Relaxed structures from a DFT study of Cr on Zr's site in free-standing monolayer 1T-ZrS2

They can include metastable forms and reference structures, such as a clean host or a free molecule. Learned potentials proposed many of the starting structures, and made any amorphous part.

A slab (CrS72Zr35, charge -1, net moment 3 μB), relaxed in r2SCAN+rVV10:
108
Lattice="22.0701 0 0 -11.035 19.1132 0 0 0 19" pbc="T T F"
S 7.352 4.245 8.033
S 11.035 4.242 8.034
S 14.718 4.245 8.034
S 9.191 7.436 8.033
S 12.879 7.436 8.034
S 11.035 10.624 8.033
S 1.75 1.011 8.088
S 5.497 1.045 8.05
S 9.19 1.048 8.053
S 12.88 1.048 8.054
S 16.573 1.045 8.051
S 20.319 1.011 8.089
S 0 4.249 8.067
S 3.653 4.238 8.051
S 18.416 4.238 8.052
S -1.826 7.432 8.082
S 1.826 7.432 8.081
S 5.503 7.435 8.054
S 16.568 7.435 8.055
S -3.669 10.624 8.079
S 0 10.619 8.09
S 3.668 10.624 8.077
S 7.347 10.63 8.053
S 14.723 10.63 8.055
S -5.512 13.815 8.081
S -1.838 13.803 8.09
S 1.838 13.803 8.089
S 5.512 13.816 8.079
S 9.192 13.83 8.05
S 12.879 13.831 8.051
S -7.355 16.989 8.066
S -3.686 16.978 8.08
S 0 16.978 8.077
S 3.686 16.979 8.08
S 7.356 16.989 8.065
S 11.035 17.092 8.089
Cr 0 0 9.5
Zr 3.589 -0.001 9.499
Zr 7.325 0 9.499
Zr 11.035 0 9.499
Zr 14.745 0 9.501
Zr 18.479 0.001 9.499
Zr -1.795 3.108 9.501
Zr 1.795 3.109 9.499
Zr 5.49 3.17 9.459
Zr 9.187 3.18 9.473
Zr 12.882 3.18 9.473
Zr 16.578 3.172 9.46
Zr -3.662 6.344 9.501
Zr 0.001 6.341 9.541
Zr 3.663 6.344 9.5
Zr 7.347 6.366 9.473
Zr 11.035 6.371 9.466
Zr 14.722 6.367 9.474
Zr -1.84 9.546 9.528
Zr 1.84 9.547 9.526
Zr -5.517 9.557 9.501
Zr 5.518 9.557 9.499
Zr 9.195 9.566 9.473
Zr 12.875 9.568 9.474
Zr -3.688 12.747 9.528
Zr 0 12.742 9.534
Zr 3.687 12.746 9.526
Zr -7.372 12.77 9.501
Zr 7.373 12.77 9.498
Zr 11.034 12.772 9.46
Zr -5.545 15.944 9.54
Zr -1.848 15.934 9.527
Zr 1.847 15.934 9.525
Zr 5.542 15.942 9.539
Zr 9.238 16.006 9.5
Zr 12.828 16.003 9.5
S 0 2.022 10.911
S 3.68 2.124 10.933
S 7.349 2.134 10.918
S 11.035 2.135 10.921
S 14.72 2.134 10.92
S 18.39 2.124 10.934
S -1.844 5.283 10.95
S 1.844 5.283 10.949
S 5.523 5.297 10.919
S 9.197 5.31 10.91
S 12.873 5.31 10.91
S 16.546 5.297 10.92
S -3.688 8.483 10.947
S 3.688 8.483 10.945
S 7.366 8.49 10.921
S 11.035 8.493 10.91
S 14.704 8.489 10.923
S -5.533 11.678 10.947
S 5.533 11.678 10.944
S 9.208 11.682 10.919
S 12.861 11.681 10.92
S -7.382 14.875 10.949
S 7.382 14.875 10.948
S 11.035 14.865 10.933
S -9.285 18.103 10.91
S -5.538 18.069 10.948
S -1.845 18.066 10.945
S 1.844 18.065 10.945
S 5.538 18.069 10.948
S 9.284 18.103 10.91
S 0 8.49 10.967
S -1.844 11.678 10.967
S 1.844 11.678 10.966
S -3.683 14.869 10.967
S 0 14.871 10.966
S 3.683 14.869 10.966

A slab (CrS72Zr35, charge -1, net moment 3 μB), relaxed in HSE06:
108
Lattice="22.0655 0 0 -11.0328 19.1093 0 0 0 19" pbc="T T F"
S 7.35 4.244 8.038
S 11.033 4.24 8.037
S 14.715 4.244 8.039
S 9.189 7.434 8.037
S 12.877 7.434 8.037
S 11.033 10.621 8.037
S 1.758 1.015 8.097
S 5.498 1.046 8.058
S 9.19 1.047 8.06
S 12.875 1.048 8.06
S 16.568 1.046 8.057
S 20.308 1.015 8.097
S 3.655 4.238 8.058
S 18.411 4.238 8.058
S 0 4.251 8.075
S -1.824 7.431 8.09
S 1.824 7.432 8.09
S 5.502 7.435 8.059
S 16.564 7.435 8.06
S -3.667 10.623 8.088
S 0 10.617 8.1
S 3.667 10.623 8.087
S 7.345 10.626 8.058
S 14.721 10.628 8.06
S -5.509 13.811 8.088
S -1.838 13.801 8.1
S 1.838 13.8 8.1
S 5.508 13.813 8.087
S 9.19 13.825 8.056
S 12.877 13.826 8.058
S -7.353 16.985 8.073
S -3.683 16.975 8.088
S 0 16.974 8.087
S 3.684 16.974 8.087
S 7.353 16.985 8.074
S 11.032 17.08 8.098
Cr 0 0 9.499
Zr 3.592 0 9.501
Zr 7.325 0 9.498
Zr 11.033 0 9.501
Zr 14.741 0 9.498
Zr 18.472 0.001 9.5
Zr -1.795 3.11 9.501
Zr 1.795 3.111 9.501
Zr 5.491 3.17 9.462
Zr 9.186 3.179 9.469
Zr 12.879 3.179 9.471
Zr 16.574 3.172 9.46
Zr -3.662 6.343 9.497
Zr 0 6.341 9.545
Zr 3.662 6.343 9.498
Zr 7.346 6.365 9.47
Zr 11.033 6.37 9.46
Zr 14.719 6.366 9.471
Zr -1.84 9.545 9.53
Zr 1.84 9.545 9.53
Zr -5.516 9.554 9.5
Zr 5.516 9.555 9.499
Zr 9.193 9.564 9.47
Zr 12.873 9.565 9.47
Zr -3.687 12.744 9.531
Zr 0 12.74 9.536
Zr 3.687 12.743 9.53
Zr -7.37 12.766 9.499
Zr 7.371 12.766 9.495
Zr 11.032 12.768 9.459
Zr -5.542 15.939 9.538
Zr -1.847 15.93 9.531
Zr 1.846 15.93 9.529
Zr 5.54 15.939 9.54
Zr -9.238 15.998 9.5
Zr 9.235 16 9.502
S 0.001 2.03 10.904
S 3.68 2.125 10.928
S 7.35 2.134 10.911
S 11.032 2.136 10.913
S 14.716 2.133 10.911
S 18.386 2.125 10.927
S -1.846 5.285 10.943
S 1.846 5.285 10.943
S 5.523 5.298 10.911
S 9.196 5.309 10.899
S 12.869 5.31 10.899
S 16.543 5.298 10.911
S -3.688 8.481 10.939
S 3.688 8.481 10.939
S 7.366 8.487 10.912
S 11.033 8.491 10.898
S 14.7 8.487 10.913
S -5.532 11.675 10.94
S 5.533 11.675 10.938
S 9.206 11.678 10.909
S 12.859 11.677 10.91
S -7.377 14.87 10.941
S 7.378 14.869 10.941
S 11.033 14.859 10.927
S -9.276 18.095 10.904
S -5.534 18.063 10.941
S -1.845 18.063 10.94
S 1.844 18.062 10.939
S 5.533 18.064 10.941
S 9.275 18.095 10.904
S 0 8.49 10.963
S -1.843 11.675 10.962
S 1.843 11.676 10.962
S -3.682 14.866 10.962
S 0 14.868 10.962
S 3.682 14.866 10.961

A slab (CrS72Zr35, charge -2), relaxed in r2SCAN+rVV10:
108
Lattice="22.0701 0 0 -11.035 19.1132 0 0 0 19" pbc="T T F"
S 5.491 1.044 8.049
S 16.578 1.043 8.047
S 3.65 4.234 8.048
S 7.35 4.244 8.029
S 11.035 4.242 8.033
S 14.721 4.243 8.028
S 18.421 4.234 8.047
S 9.191 7.436 8.033
S 12.879 7.436 8.033
S 11.035 10.627 8.029
S 9.193 13.835 8.048
S 12.877 13.836 8.049
S 1.744 1.009 8.065
S 9.189 1.047 8.055
S 12.881 1.047 8.054
S 20.325 1.008 8.06
S 0.001 4.234 8.065
S -1.821 7.428 8.081
S 1.822 7.428 8.081
S 5.501 7.434 8.054
S 16.57 7.434 8.054
S -3.667 10.625 8.079
S 0 10.618 8.093
S 3.668 10.625 8.079
S 7.347 10.632 8.054
S 14.723 10.632 8.055
S -5.513 13.823 8.082
S -1.841 13.805 8.093
S 1.84 13.805 8.093
S 5.513 13.822 8.081
S -7.37 16.998 8.068
S -3.692 16.977 8.082
S 0 16.977 8.079
S 3.692 16.976 8.081
S 7.369 16.996 8.065
S 11.034 17.099 8.066
Zr 5.476 3.161 9.448
Zr 16.595 3.162 9.446
Zr 11.035 12.79 9.448
Cr 0 0 9.501
Zr 3.531 0 9.502
Zr 7.299 0 9.501
Zr 11.035 0 9.5
Zr 14.772 0 9.5
Zr 18.538 0.001 9.498
Zr -1.766 3.059 9.498
Zr 1.769 3.064 9.5
Zr 9.182 3.173 9.468
Zr 12.889 3.173 9.468
Zr -3.649 6.321 9.5
Zr 3.651 6.324 9.5
Zr 7.34 6.364 9.469
Zr 11.036 6.371 9.467
Zr 14.731 6.365 9.468
Zr -1.843 9.539 9.532
Zr 1.842 9.539 9.531
Zr -5.517 9.557 9.5
Zr 5.518 9.557 9.5
Zr 9.193 9.574 9.469
Zr 12.878 9.576 9.468
Zr -3.696 12.749 9.532
Zr 0 12.743 9.533
Zr 3.695 12.749 9.53
Zr -7.385 12.793 9.501
Zr 7.385 12.79 9.5
Zr -1.854 15.94 9.532
Zr 1.852 15.94 9.532
Zr 9.265 16.05 9.5
Zr -9.271 16.054 9.503
Zr 0 6.324 9.552
Zr -5.56 15.953 9.554
Zr 5.557 15.952 9.552
S 0.001 2.015 10.935
S 3.667 2.118 10.935
S 7.344 2.137 10.919
S 11.036 2.136 10.921
S 14.728 2.137 10.918
S 18.405 2.116 10.933
S 5.522 5.292 10.919
S 9.195 5.308 10.907
S 12.876 5.309 10.906
S 16.548 5.291 10.918
S -3.688 8.481 10.945
S 3.688 8.482 10.945
S 7.368 8.489 10.921
S 11.035 8.496 10.907
S 14.703 8.488 10.921
S -5.534 11.679 10.946
S 5.534 11.679 10.945
S 9.213 11.685 10.919
S 12.856 11.685 10.919
S 11.034 14.879 10.935
S -9.29 18.106 10.94
S -1.846 18.067 10.946
S 1.847 18.066 10.945
S 9.291 18.104 10.935
S -1.841 5.278 10.952
S 1.842 5.279 10.953
S 0 8.487 10.971
S -1.844 11.678 10.967
S 1.844 11.678 10.966
S -7.385 14.879 10.954
S -3.685 14.87 10.972
S 0 14.871 10.967
S 3.686 14.87 10.971
S 7.385 14.879 10.952
S -5.543 18.07 10.954
S 5.544 18.069 10.951

A slab (CrS72Zr35, charge -2, net moment 4 μB), relaxed in r2SCAN+rVV10:
108
Lattice="22.0701 0 0 -11.035 19.1132 0 0 0 19" pbc="T T F"
S 5.499 1.047 8.05
S 16.575 1.047 8.048
S 12.881 1.051 8.045
S 7.354 4.244 8.042
S 11.036 4.241 8.038
S 14.721 4.244 8.038
S 9.194 7.433 8.034
S 12.88 7.434 8.038
S 16.567 7.433 8.049
S 11.037 10.622 8.036
S 9.194 13.83 8.047
S 12.88 13.829 8.046
S 1.753 1.011 8.093
S 20.32 1.013 8.09
S 9.192 1.05 8.052
S 0.003 4.248 8.069
S 3.656 4.237 8.057
S 18.418 4.237 8.051
S -1.826 7.429 8.078
S 1.828 7.429 8.075
S 5.505 7.433 8.057
S -3.667 10.621 8.073
S 0.001 10.616 8.08
S 3.672 10.621 8.073
S 7.35 10.627 8.053
S 14.723 10.627 8.051
S -5.511 13.816 8.074
S -1.837 13.803 8.071
S 1.84 13.804 8.076
S 5.515 13.814 8.067
S -7.354 16.989 8.065
S -3.686 16.98 8.074
S 0.002 16.98 8.07
S 3.688 16.981 8.071
S 7.358 16.99 8.061
S 11.038 17.092 8.088
Cr 0 0.001 9.502
Zr 3.598 -0.001 9.504
Zr 7.332 -0.002 9.503
Zr 11.035 0 9.499
Zr 14.738 0.002 9.497
Zr 18.472 0.002 9.498
Zr 1.793 3.109 9.506
Zr 20.267 3.114 9.501
Zr 5.494 3.17 9.47
Zr 9.19 3.179 9.483
Zr 12.881 3.181 9.48
Zr 16.572 3.173 9.466
Zr -3.667 6.348 9.503
Zr -0.002 6.344 9.54
Zr 3.663 6.345 9.505
Zr 7.352 6.366 9.482
Zr 11.038 6.37 9.477
Zr 14.722 6.368 9.481
Zr -1.842 9.549 9.521
Zr -5.517 9.557 9.501
Zr 1.838 9.55 9.522
Zr 5.518 9.557 9.5
Zr 9.197 9.563 9.478
Zr 12.877 9.565 9.481
Zr -3.687 12.746 9.52
Zr -0.003 12.744 9.523
Zr 3.683 12.747 9.517
Zr -7.368 12.766 9.5
Zr 7.372 12.769 9.496
Zr 11.037 12.77 9.462
Zr -5.538 15.941 9.536
Zr -1.846 15.933 9.519
Zr 1.845 15.934 9.515
Zr 5.541 15.943 9.53
Zr -9.233 15.999 9.502
Zr 9.241 16.005 9.496
S -0.002 2.021 10.914
S 3.679 2.124 10.941
S 7.349 2.133 10.929
S 11.033 2.134 10.929
S 14.72 2.133 10.926
S 18.39 2.124 10.938
S 5.521 5.3 10.933
S 9.195 5.31 10.923
S 12.872 5.31 10.929
S 16.546 5.297 10.929
S 3.686 8.487 10.948
S 7.363 8.493 10.927
S 11.034 8.497 10.921
S 14.702 8.493 10.929
S 5.53 11.681 10.943
S 9.206 11.684 10.926
S 12.861 11.684 10.924
S 7.38 14.877 10.944
S 11.032 14.866 10.933
S -9.284 18.101 10.913
S 1.843 18.063 10.946
S 9.282 18.102 10.91
S -1.844 5.286 10.958
S 1.842 5.284 10.954
S -3.687 8.487 10.952
S -0.001 8.492 10.965
S -5.531 11.681 10.954
S -1.844 11.68 10.963
S 1.842 11.681 10.966
S -7.382 14.877 10.951
S -3.684 14.87 10.963
S 0 14.873 10.961
S 3.681 14.87 10.958
S -5.539 18.067 10.953
S -1.845 18.063 10.954
S 5.535 18.066 10.951

A slab (CrS72Zr35, charge -2, net moment 2 μB), relaxed in HSE06:
108
Lattice="22.0655 0 0 -11.0328 19.1093 0 0 0 19" pbc="T T F"
S 3.655 4.239 8.05
S 7.353 4.246 8.024
S 11.033 4.242 8.036
S 14.713 4.244 8.032
S 9.19 7.435 8.033
S 12.876 7.435 8.037
S 11.032 10.621 8.031
S 1.755 1.012 8.092
S 5.498 1.046 8.05
S 9.189 1.046 8.057
S 12.878 1.046 8.061
S 16.567 1.045 8.062
S 20.306 1.013 8.099
S 18.409 4.238 8.057
S -0.002 4.251 8.063
S -1.829 7.432 8.082
S 1.827 7.433 8.079
S 5.5 7.436 8.055
S 16.564 7.434 8.058
S -3.669 10.622 8.072
S 0 10.621 8.094
S 3.668 10.624 8.072
S 7.345 10.631 8.06
S 14.72 10.629 8.059
S -5.511 13.811 8.083
S -1.836 13.8 8.094
S 1.837 13.801 8.098
S 5.511 13.813 8.088
S 9.189 13.826 8.061
S 12.874 13.824 8.057
S -7.353 16.982 8.065
S -3.683 16.975 8.082
S 0.002 16.975 8.076
S 3.684 16.976 8.09
S 7.351 16.984 8.075
S 11.03 17.079 8.099
Cr 0 -0.001 9.499
Zr 3.596 0 9.494
Zr 7.328 0.001 9.495
Zr 11.033 0 9.501
Zr 14.738 0 9.506
Zr 18.468 0.001 9.506
Zr -1.797 3.113 9.499
Zr 1.798 3.115 9.492
Zr 5.496 3.175 9.454
Zr 9.186 3.181 9.469
Zr 12.876 3.18 9.474
Zr 16.568 3.175 9.464
Zr -3.663 6.346 9.498
Zr 0.002 6.348 9.534
Zr 3.664 6.347 9.494
Zr 7.347 6.368 9.468
Zr 11.032 6.37 9.467
Zr 14.717 6.368 9.473
Zr -1.838 9.547 9.524
Zr 1.841 9.548 9.524
Zr -5.516 9.555 9.498
Zr 5.516 9.555 9.499
Zr 9.191 9.561 9.473
Zr 12.871 9.564 9.473
Zr -3.684 12.743 9.525
Zr 0.002 12.739 9.532
Zr 3.685 12.741 9.53
Zr -7.369 12.764 9.499
Zr 7.369 12.763 9.503
Zr 11.03 12.762 9.464
Zr -5.536 15.936 9.534
Zr -1.844 15.929 9.527
Zr 1.845 15.928 9.531
Zr 5.534 15.934 9.545
Zr 9.232 15.996 9.507
Zr 12.829 15.994 9.5
S 0.002 2.03 10.899
S 3.682 2.126 10.924
S 7.349 2.133 10.91
S 11.031 2.135 10.925
S 14.716 2.135 10.918
S 18.386 2.127 10.934
S -1.841 5.286 10.94
S 1.844 5.284 10.936
S 5.522 5.298 10.91
S 9.196 5.309 10.901
S 12.869 5.311 10.905
S 16.544 5.299 10.915
S -3.687 8.48 10.938
S 3.688 8.478 10.937
S 7.364 8.486 10.925
S 11.033 8.489 10.904
S 14.702 8.487 10.924
S -5.531 11.675 10.94
S 5.533 11.673 10.942
S 9.206 11.677 10.919
S 12.862 11.677 10.916
S -7.376 14.871 10.941
S 7.379 14.87 10.949
S 11.035 14.858 10.935
S -9.274 18.097 10.9
S -5.535 18.064 10.938
S -1.846 18.064 10.94
S 1.844 18.064 10.944
S 5.535 18.064 10.95
S 9.279 18.097 10.906
S 0.001 8.489 10.967
S -1.843 11.674 10.961
S 1.842 11.674 10.965
S -3.681 14.865 10.967
S -0.001 14.867 10.964
S 3.68 14.863 10.976

A slab (CrS72Zr35, charge +2, net moment 2 μB), relaxed in HSE06:
108
Lattice="22.0655 0 0 -11.0328 19.1093 0 0 0 19" pbc="T T F"
S 18.245 4.336 7.949
S 1.79 1.034 7.972
S 5.563 1.081 7.975
S 16.526 1.09 8.036
S 20.323 1.062 8
S 3.718 4.278 7.975
S 7.433 4.292 8.012
S 12.878 13.633 7.95
S 9.207 13.767 8.036
S 7.354 16.985 7.983
S 11.082 17.069 8.001
S 9.196 1.054 8.065
S 12.866 1.073 8.074
S 0.013 4.2 8.054
S 11.059 4.271 8.089
S 14.694 4.28 8.112
S -1.862 7.427 8.124
S 1.824 7.421 8.085
S 5.511 7.438 8.065
S 9.228 7.442 8.089
S -3.696 10.606 8.146
S -0.01 10.613 8.111
S 3.663 10.614 8.086
S 7.363 10.606 8.074
S 11.054 10.585 8.113
S -5.532 13.784 8.125
S -1.847 13.794 8.111
S 1.825 13.793 8.097
S 5.506 13.804 8.057
S -7.39 17.021 8.056
S -3.695 16.978 8.086
S -0.01 16.975 8.086
S 3.674 16.975 8.057
S 12.886 7.44 8.155
S 16.536 7.44 8.155
S 14.71 10.6 8.156
Zr 19.998 3.268 9.156
Zr 12.829 15.684 9.158
Zr 3.705 0.104 9.333
Zr 1.943 3.157 9.332
Cr 11.001 19.091 9.304
Zr 18.466 0.008 9.389
Zr 5.567 3.215 9.378
Zr 9.24 15.989 9.39
Zr 7.375 0.001 9.51
Zr 9.205 3.186 9.49
Zr 12.846 3.176 9.526
Zr 16.463 3.155 9.53
Zr 0.004 6.333 9.516
Zr 3.688 6.387 9.51
Zr 7.361 6.379 9.49
Zr 1.837 9.544 9.527
Zr 9.173 9.536 9.526
Zr -1.821 9.558 9.542
Zr 5.518 9.571 9.497
Zr 3.678 12.744 9.519
Zr 10.963 12.679 9.531
Zr -3.666 12.753 9.543
Zr 7.346 12.774 9.469
Zr -5.547 15.946 9.518
Zr -1.849 15.928 9.527
Zr 1.843 15.923 9.519
Zr 5.542 15.939 9.49
Zr 0.015 19.103 9.497
Zr 3.703 19.084 9.469
Zr -3.702 6.425 9.595
Zr 11.033 6.37 9.565
Zr 14.694 6.364 9.61
Zr 12.858 9.543 9.611
Zr 16.543 9.551 9.593
Zr -7.32 12.69 9.596
Zr 0.006 12.743 9.557
S 3.777 2.181 10.816
S 18.468 2.161 10.808
S 11.105 14.912 10.81
S 9.284 18.1 10.763
S 7.344 2.143 10.893
S 11.023 2.114 10.944
S -1.849 5.151 10.856
S 1.842 5.21 10.882
S 5.527 5.289 10.893
S 9.173 5.296 10.947
S 3.682 8.475 10.945
S 7.342 8.489 10.945
S 5.529 11.687 10.93
S -7.496 14.932 10.857
S 3.703 14.877 10.932
S 7.409 14.901 10.878
S -5.6 18.101 10.883
S -1.852 18.061 10.946
S 1.853 18.054 10.93
S 5.577 18.076 10.878
S 14.71 2.094 10.952
S 12.854 5.283 11.001
S 16.555 5.274 10.985
S 0.006 8.448 10.959
S -3.663 8.485 11.019
S 11.002 8.489 11.002
S 14.71 8.492 11.035
S -5.516 11.694 11.019
S -1.841 11.676 10.982
S 1.848 11.668 10.962
S 9.168 11.692 10.953
S 12.846 11.7 10.986
S -3.714 14.89 10.96
S -0.004 14.876 10.962
S 0.557 1.519 11.051
S -9.442 18.836 11.051

A slab (CrS72Zr35, charge +1, net moment 1 μB), relaxed in HSE06:
108
Lattice="22.0655 0 0 -11.0328 19.1093 0 0 0 19" pbc="T T F"
S 7.35 4.243 8.047
S 11.031 4.241 8.043
S 14.714 4.244 8.038
S 9.189 7.434 8.043
S 12.875 7.435 8.04
S 11.033 10.622 8.043
S 1.757 1.012 8.098
S 5.496 1.047 8.065
S 9.187 1.049 8.065
S 12.875 1.049 8.06
S 16.568 1.046 8.054
S 20.312 1.012 8.093
S 0.003 4.247 8.068
S 3.656 4.235 8.061
S 18.411 4.237 8.052
S -1.826 7.43 8.08
S 1.827 7.43 8.082
S 5.504 7.433 8.06
S 16.562 7.435 8.057
S -3.67 10.623 8.082
S 0.001 10.618 8.092
S 3.669 10.621 8.081
S 7.347 10.626 8.059
S 14.719 10.628 8.061
S -5.512 13.814 8.088
S -1.839 13.803 8.096
S 1.838 13.801 8.092
S 5.512 13.812 8.082
S 9.192 13.825 8.057
S 12.875 13.827 8.061
S -7.354 16.987 8.076
S -3.685 16.977 8.09
S -0.002 16.977 8.085
S 3.685 16.976 8.082
S 7.355 16.986 8.068
S 11.035 17.083 8.095
Cr 0 -0.001 9.498
Zr 3.597 0 9.506
Zr 7.327 0 9.504
Zr 11.033 0 9.502
Zr 14.738 0.001 9.496
Zr 18.469 0.001 9.496
Zr -1.797 3.114 9.494
Zr 1.797 3.114 9.501
Zr 5.493 3.171 9.472
Zr 9.186 3.18 9.479
Zr 12.879 3.18 9.473
Zr 16.572 3.172 9.459
Zr -3.663 6.345 9.493
Zr 0 6.343 9.532
Zr 3.664 6.345 9.497
Zr 7.347 6.366 9.477
Zr 11.033 6.37 9.468
Zr 14.718 6.366 9.47
Zr -1.84 9.546 9.521
Zr 1.84 9.546 9.523
Zr -5.516 9.554 9.499
Zr 5.516 9.555 9.498
Zr 9.193 9.563 9.475
Zr 12.872 9.564 9.475
Zr -3.685 12.743 9.527
Zr 0 12.74 9.53
Zr 3.686 12.743 9.523
Zr -7.369 12.764 9.501
Zr 7.37 12.764 9.496
Zr 11.032 12.766 9.466
Zr -5.54 15.938 9.541
Zr -1.846 15.93 9.53
Zr 1.846 15.93 9.523
Zr 5.539 15.938 9.533
Zr -9.235 15.994 9.503
Zr 9.233 15.996 9.498
S -0.002 2.026 10.901
S 3.676 2.124 10.933
S 7.349 2.133 10.92
S 11.035 2.134 10.918
S 14.719 2.133 10.911
S 18.388 2.124 10.924
S -1.843 5.284 10.935
S 1.842 5.285 10.939
S 5.52 5.3 10.917
S 9.196 5.31 10.908
S 12.872 5.309 10.903
S 16.545 5.297 10.909
S -3.685 8.481 10.934
S 3.686 8.482 10.936
S 7.363 8.489 10.917
S 11.033 8.492 10.906
S 14.702 8.487 10.915
S -5.53 11.675 10.939
S 5.531 11.677 10.936
S 9.204 11.68 10.914
S 12.86 11.679 10.916
S -7.379 14.871 10.944
S 7.378 14.872 10.938
S 11.031 14.863 10.929
S -9.28 18.096 10.906
S -5.536 18.063 10.946
S -1.843 18.061 10.943
S 1.846 18.06 10.937
S 5.535 18.064 10.937
S 9.276 18.096 10.901
S 0 8.488 10.954
S -1.842 11.674 10.956
S 1.844 11.676 10.956
S -3.682 14.865 10.962
S 0.002 14.867 10.958
S 3.683 14.866 10.955

A slab (CrS72Zr35, charge +1, net moment 3 μB), relaxed in HSE06:
108
Lattice="22.0655 0 0 -11.0328 19.1093 0 0 0 19" pbc="T T F"
S 12.845 13.777 7.884
S -3.674 10.586 8.037
S 14.693 10.631 8.034
S -5.507 13.772 7.975
S -1.825 13.777 8.014
S 1.837 13.778 8.048
S 9.15 13.805 8.027
S -3.62 17.023 8.018
S 0.019 16.999 8.043
S 7.277 17.004 8.033
S -7.245 17.076 7.954
S 10.87 17.148 8.002
S 5.623 1.141 8.058
S 9.233 1.106 8.073
S 12.86 1.085 8.069
S 16.491 1.077 8.06
S 20.125 1.072 8.07
S 18.381 4.235 8.096
S 11.019 4.269 8.11
S 14.683 4.264 8.079
S -1.826 7.378 8.089
S 1.83 7.362 8.128
S 5.491 7.389 8.129
S 9.177 7.437 8.105
S 12.851 7.447 8.076
S 16.537 7.428 8.066
S 0.002 10.573 8.064
S 3.665 10.581 8.086
S 7.329 10.602 8.084
S 11.011 10.635 8.052
S 5.488 13.792 8.059
S 3.658 16.989 8.058
S 0.1 4.122 8.239
S 7.346 4.254 8.155
S 3.576 4.129 8.275
S 1.701 0.649 8.639
Zr 12.824 15.903 9.094
Zr -7.358 12.746 9.45
Zr -3.662 12.717 9.441
Zr -5.482 15.867 9.354
Zr -1.811 15.891 9.432
Zr 9.163 15.984 9.417
Zr 4.075 0 9.497
Zr 7.537 0 9.502
Zr 11.098 0 9.504
Zr 14.703 0 9.504
Zr 18.319 0 9.499
Cr 21.632 0 9.497
Zr 12.872 3.204 9.531
Zr 16.523 3.191 9.507
Zr 18.365 6.341 9.52
Zr 11.042 6.397 9.537
Zr 14.697 6.386 9.507
Zr -1.851 9.535 9.496
Zr 1.826 9.525 9.521
Zr 16.538 9.546 9.474
Zr 5.505 9.563 9.532
Zr 9.182 9.574 9.51
Zr 12.859 9.585 9.485
Zr 0.009 12.712 9.472
Zr 3.665 12.723 9.5
Zr 7.332 12.768 9.485
Zr 10.984 12.77 9.45
Zr 1.839 15.905 9.475
Zr 5.489 15.918 9.497
Zr 20.196 3.126 9.581
Zr 5.551 3.243 9.647
Zr 9.222 3.218 9.576
Zr -0.048 6.339 9.55
Zr 3.675 6.363 9.555
Zr 7.371 6.393 9.565
Zr 1.792 3.205 9.901
S -9.332 18.463 10.353
S -7.459 14.983 10.724
S 11.133 14.988 10.758
S 14.692 2.121 10.948
S 16.522 5.316 10.946
S -3.704 8.506 10.922
S 11.035 8.538 10.942
S 14.698 8.529 10.92
S -5.543 11.721 10.876
S -1.856 11.672 10.902
S 1.819 11.662 10.931
S 5.505 11.682 10.94
S 9.207 11.733 10.915
S 12.862 11.749 10.875
S -0.013 14.841 10.898
S 3.652 14.846 10.927
S -3.689 14.856 10.85
S 7.35 14.876 10.906
S -5.414 17.969 10.941
S -1.802 18.004 10.934
S 1.827 18.023 10.938
S 5.461 18.031 10.944
S 9.094 18.039 10.927
S -0.162 1.96 10.994
S 3.786 2.031 11.042
S 7.411 2.086 10.986
S 11.052 2.11 10.965
S 18.312 2.104 10.967
S -1.882 5.302 10.974
S 5.524 5.336 11.029
S 9.207 5.333 10.993
S 12.871 5.331 10.96
S -0.022 8.472 10.953
S 3.66 8.477 10.972
S 7.358 8.523 10.97
S 1.811 5.33 11.116
